Relaxed structures from a DFT study of the gas-phase oxidative addition Ir(hfac)(CO)2 + H2 → IrH2(hfac)(CO)2; hfac: hexafluoroacetylacetonate

They can include metastable forms and fragments. Learned potentials proposed many of the starting structures.

A free molecule (7 C, 6 F, 3 H, 1 Ir and 4 O atoms, singlet), relaxed in ωB97X-D3(BJ):
21
pbc="F F F"
Ir -1.022 1.633 0.509
C -1.228 3.367 -0.114
O -1.329 4.444 -0.469
C -2.77 0.907 -0.202
O -3.785 0.539 -0.539
H -1.739 2.104 1.821
H 0.315 2.179 1.211
O 0.177 0.921 -1.16
C 0.85 -0.131 -1.143
C 0.922 -1.116 -0.139
H 1.575 -1.969 -0.297
C 0.163 -1.07 1.03
O -0.65 -0.192 1.43
C 0.267 -2.247 2.028
F 0.682 -1.802 3.222
F 1.124 -3.195 1.619
F -0.937 -2.818 2.186
C 1.666 -0.344 -2.442
F 2.393 0.745 -2.72
F 2.502 -1.391 -2.363
F 0.826 -0.563 -3.467
